Relaxed crystal structures

BaZn2S3 (Pmmm), relaxed in r2SCAN:
{"group": "Pmmm", "cell": {"a": 3.745, "b": 3.837, "c": 9.346}, "sites": [["Ba", "1a", 0, 0, 0], ["Zn", "2r", 0, 0.5, 0.3461], ["S", "1c", 0, 0, 0.5], ["S", "2t", 0.5, 0.5, 0.1942]]}

BaZn2S3 (Pmn21), relaxed in r2SCAN:
{"group": "Pmn2_1", "cell": {"a": 4.017, "b": 11.275, "c": 6.437}, "sites": [["Ba", "2a", 0.5, 0.3987, 0.87], ["Zn", "2a", 0, 0.0304, -0.0942], ["Zn", "2a", 0, 0.2497, 0.4178], ["S", "2a", 0, 0.0603, 0.2744], ["S", "2a", 0, 0.2185, 0.7705], ["S", "2a", 0.5, 0.3737, 0.3538]]}

BaZn2S3 (P42/mnm), relaxed in r2SCAN:
{"group": "P4_2/mnm", "cell": {"a": 11.794, "c": 3.881}, "sites": [["Ba", "4f", 0.3855, 0.3855, 0], ["Zn", "8i", 0.0849, 0.3115, 0], ["S", "8i", 0.889, 0.3322, 0], ["S", "4f", 0.1118, 0.1118, 0]]}

BaZn2S3 (Pca21), relaxed in r2SCAN:
{"group": "Pca2_1", "cell": {"a": 6.543, "b": 42.111, "c": 6.339}, "sites": [["Zn", "4a", 0.5833, 0.0223, -0.0016], ["S", "4a", 0.5827, 0.0228, 0.3693], ["Zn", "4a", 0.083, 0.068, -0.002], ["S", "4a", 0.0829, 0.0673, 0.369], ["Zn", "4a", 0.5834, 0.1122, -0.0012], ["S", "4a", 0.5828, 0.1133, 0.3696], ["Zn", "4a", 0.082, 0.159, -0.0026], ["S", "4a", 0.0841, 0.1568, 0.3683], ["Zn", "4a", 0.5827, 0.2012, 0], ["S", "4a", 0.586, 0.2046, 0.3687], ["Zn", "4a", 0.0853, 0.2497, -0.0002], ["S", "4a", 0.0902, 0.244, 0.3615], ["S", "4a", 1.0016, 0.3077, 0.9615], ["Ba", "4a", 0.9904, 0.3101, 0.4682], ["Ba", "4a", 0.0021, 0.3854, 0.9628], ["S", "4a", -0.0009, 0.3864, 0.4617], ["S", "4a", 0.0005, 0.4616, 0.9618], ["Ba", "4a", -0.0005, 0.462, 0.4619]]}

BaZn2S3 (Cmc21), relaxed in r2SCAN:
{"group": "Cmc2_1", "cell": {"a": 12.386, "b": 7.294, "c": 6.538}, "sites": [["Ba", "4a", 0, 0.2088, 0], ["Zn", "8b", 0.1777, 0.3369, 0.4704], ["S", "4a", 0, 0.229, 0.5069], ["S", "8b", 0.2176, 0.3857, 0.1286]]}

BaZn2S3 (Pca21), relaxed in r2SCAN:
{"group": "Pca2_1", "cell": {"a": 6.624, "b": 13.907, "c": 6.392}, "sites": [["Zn", "4a", 0.581, 0.059, 0], ["S", "4a", 0.5914, 0.0753, 0.3675], ["Zn", "4a", 0.0845, 0.2081, 0.0012], ["S", "4a", 0.0952, 0.1878, 0.3611], ["S", "4a", 0.0008, 0.3799, 0.9622], ["Ba", "4a", 0.9882, 0.3873, 0.4697]]}

BaZn2S3 (Pbcn), relaxed in r2SCAN:
{"group": "Pbcn", "cell": {"a": 12.378, "b": 7.31, "c": 6.528}, "sites": [["Ba", "4c", 0, 0.2084, 0.75], ["Zn", "8d", 0.178, 0.3366, 0.2249], ["S", "4c", 0, 0.2274, 0.25], ["S", "8d", 0.2178, 0.3866, 0.8825]]}

BaZn2S3 (Cc), relaxed in r2SCAN:
{"group": "Cc", "cell": {"a": 10.815, "b": 10.816, "c": 19.345, "beta": 98.04}, "sites": [["Ba", "4a", 0, 0.0538, 0], ["Ba", "4a", 0.0823, 0.3217, 0.3314], ["Ba", "4a", 0.2494, 0.3023, 0.0005], ["Ba", "4a", 0.3326, 0.0725, 0.3308], ["Zn", "4a", 0.1194, 0.3084, 0.5265], ["Zn", "4a", 0.1549, 0.4404, 0.16], ["Zn", "4a", 0.1575, 0.0653, 0.6713], ["Zn", "4a", 0.1892, 0.3166, 0.8046], ["Zn", "4a", 0.3678, 0.06, 0.5277], ["Zn", "4a", 0.4037, 0.3125, 0.6656], ["Zn", "4a", 0.4097, 0.1878, 0.1657], ["Zn", "4a", 0.4368, 0.4354, 0.3039], ["S", "4a", 0.0141, 0.1834, 0.5978], ["S", "4a", 0.0133, 0.3086, 0.0904], ["S", "4a", 0.0482, 0.4414, 0.7334], ["S", "4a", 0.0509, 0.0666, 0.2411], ["S", "4a", 0.064, 0.2072, 0.874], ["S", "4a", 0.2094, 0.1671, 0.4557], ["S", "4a", 0.261, 0.0631, 0.0989], ["S", "4a", 0.2665, 0.438, 0.5896], ["S", "4a", 0.2943, 0.3121, 0.2327], ["S", "4a", 0.3045, 0.1869, 0.7416], ["S", "4a", 0.3142, 0.4573, 0.8758], ["S", "4a", 0.4593, 0.082, 0.9571]]}
